Relaxed surfaces of RbCuZnTe2 (I-4m2)

Miller indices refer to the conventional cell with roughly a = 4.3 Å, c = 14.7 Å. A slab's termination, or an adsorbate's site, needn't be the most stable one. Unless it was free, the lattice is the bulk crystal's, which may come from another functional.

A (001) slab (4 Cu, 4 Rb, 8 Te and 4 Zn atoms), relaxed in r2SCAN+rVV10 with the first 6 atoms held:
20
Lattice="6.0327 0 0 0 6.0327 0 0 0 31.0792" pbc="T T F"
Te 0 0 13.361
Te 3.016 3.016 13.361
Rb 3.016 0 15.54
Rb 0 3.016 15.54
Te 0 0 17.718
Te 3.016 3.016 17.718
Rb 0 0 8.426
Te 3.016 0 10.132
Te 0 3.016 10.132
Cu 1.518 1.518 11.742
Zn 4.506 1.527 11.742
Zn 1.527 4.506 11.742
Cu 4.514 4.514 11.742
Zn 1.489 1.489 19.337
Cu 4.535 1.498 19.337
Cu 1.498 4.535 19.337
Zn 4.543 4.543 19.337
Te 3.016 0 20.947
Te 0 3.016 20.947
Rb 3.016 3.016 22.653

A (102) slab (6 Cu, 6 Rb, 12 Te and 6 Zn atoms), relaxed in r2SCAN+rVV10 with the first 12 atoms held:
30
Lattice="4.2657 0 0 0 17.4124 0 0 0 26.7802" pbc="T T F"
Te 2.133 10.288 11.393
Te 0 6.425 11.669
Rb 2.133 3.481 12.46
Zn 2.133 7.834 12.46
Cu 2.133 16.54 12.46
Te 0 0.537 13.252
Te 2.133 14.087 13.528
Cu 0 6.789 14.32
Rb 0 11.142 14.32
Zn 0 15.495 14.32
Te 2.133 8.198 15.112
Te 0 4.335 15.387
Te 0 8.53 7.775
Rb 2.133 5.456 8.684
Zn 2.133 9.168 9.046
Te 0 2.662 9.437
Cu 2.133 1.287 9.502
Te 2.133 16.151 9.781
Zn 0 0.186 10.571
Cu 0 8.795 10.55
Rb 0 13.391 10.581
Cu 2.133 15.022 15.909
Rb 2.133 1.476 16.258
Zn 2.133 5.789 16.344
Te 0 15.917 17.085
Te 2.133 11.947 17.526
Zn 0 13.366 17.495
Cu 0 5.378 17.749
Rb 0 8.865 18.157
Te 2.133 5.999 18.985

A (116) slab (6 Cu, 6 Rb, 12 Te and 6 Zn atoms), relaxed in r2SCAN+rVV10:
30
Lattice="6.0327 0 0 0 11.8104 0 0 0 26.1297" pbc="T T F"
Te 5.999 6.468 7.679
Rb 6.014 2.798 8.192
Te 6.015 10.733 8.323
Zn 4.734 8.556 8.635
Cu 1.231 8.507 8.754
Te 3.01 4.055 9.723
Zn 1.364 6.131 9.962
Cu 4.755 6.123 9.995
Rb 2.99 0.171 10.139
Te 3.01 8.245 10.533
Te 6.018 1.753 11.768
Cu 1.747 3.81 12.039
Zn 4.383 3.843 12.059
Rb 6.028 9.869 12.074
Te 0.008 5.928 12.305
Te 3.025 11.27 13.825
Zn 1.367 1.544 14.071
Cu 4.764 1.577 14.091
Rb 3.012 7.329 14.056
Te 3.001 3.634 14.362
Te 6.026 8.953 15.597
Rb 6.006 5.216 15.991
Cu 1.739 11.075 16.135
Zn 4.38 11.066 16.168
Te 6.027 1.332 16.406
Cu 4.248 8.691 17.376
Zn 1.718 8.642 17.495
Te 2.998 6.464 17.807
Rb 2.997 2.59 17.937
Te 2.983 10.729 18.451

A (102) slab (6 Cu, 6 Rb, 12 Te and 6 Zn atoms), relaxed in r2SCAN+rVV10 with the first 13 atoms held:
30
Lattice="4.2657 0 0 0 17.4124 0 0 0 27.0559" pbc="T T F"
Zn 0 2.263 11.669
Cu 0 10.969 11.669
Rb 0 15.322 11.669
Te 2.133 12.378 12.46
Te 0 8.515 12.736
Cu 2.133 1.218 13.528
Rb 2.133 5.571 13.528
Zn 2.133 9.924 13.528
Te 0 2.627 14.32
Te 2.133 16.177 14.595
Zn 0 0.173 15.387
Cu 0 8.879 15.387
Rb 0 13.232 15.387
Rb 0 17.215 8.108
Te 2.133 14.468 8.595
Cu 0 13.091 8.711
Te 0 10.552 8.992
Zn 2.133 11.976 9.813
Rb 2.133 7.723 9.872
Te 0 4.703 10.407
Cu 2.133 3.338 10.551
Te 2.133 0.791 10.848
Te 2.133 10.293 16.196
Zn 2.133 7.773 16.583
Te 0 6.324 16.69
Rb 2.133 3.329 17.235
Cu 2.133 16.529 17.246
Te 0 0.597 18.042
Te 2.133 14.038 18.437
Zn 0 15.444 18.417

A (102) slab (9 Cu, 9 Rb, 18 Te and 9 Zn atoms), relaxed in r2SCAN+rVV10 with the first 17 atoms held:
45
Lattice="4.2657 0 0 0 17.4124 0 0 0 32.3581" pbc="T T F"
Te 0 0.537 13.252
Te 2.133 14.087 13.528
Cu 0 6.789 14.32
Rb 0 11.142 14.32
Zn 0 15.495 14.32
Te 2.133 8.198 15.112
Te 0 4.335 15.387
Rb 2.133 1.391 16.179
Zn 2.133 5.744 16.179
Cu 2.133 14.45 16.179
Te 0 15.859 16.971
Te 2.133 11.997 17.247
Cu 0 4.699 18.038
Rb 0 9.052 18.038
Zn 0 13.405 18.038
Te 2.133 6.108 18.83
Te 0 2.245 19.106
Te 0 8.508 7.784
Rb 2.133 5.441 8.64
Zn 2.133 9.153 9.049
Te 0 2.664 9.441
Cu 2.133 1.296 9.49
Te 2.133 16.16 9.688
Zn 0 0.166 10.571
Cu 0 8.85 10.577
Rb 0 13.433 10.615
Te 2.133 10.346 11.361
Te 0 6.451 11.658
Cu 2.133 16.597 12.299
Rb 2.133 3.447 12.414
Zn 2.133 7.833 12.49
Zn 2.133 3.7 19.909
Cu 2.133 12.307 19.909
Rb 2.133 16.604 19.961
Te 0 13.706 20.687
Te 2.133 9.807 20.875
Cu 0 3.238 21.455
Zn 0 11.275 21.843
Rb 0 7.068 21.969
Te 2.133 4.06 22.677
Te 0 0.072 23.12
Zn 2.133 1.492 23.066
Cu 2.133 10.813 23.248
Rb 2.133 14.318 23.727
Te 0 11.4 24.495
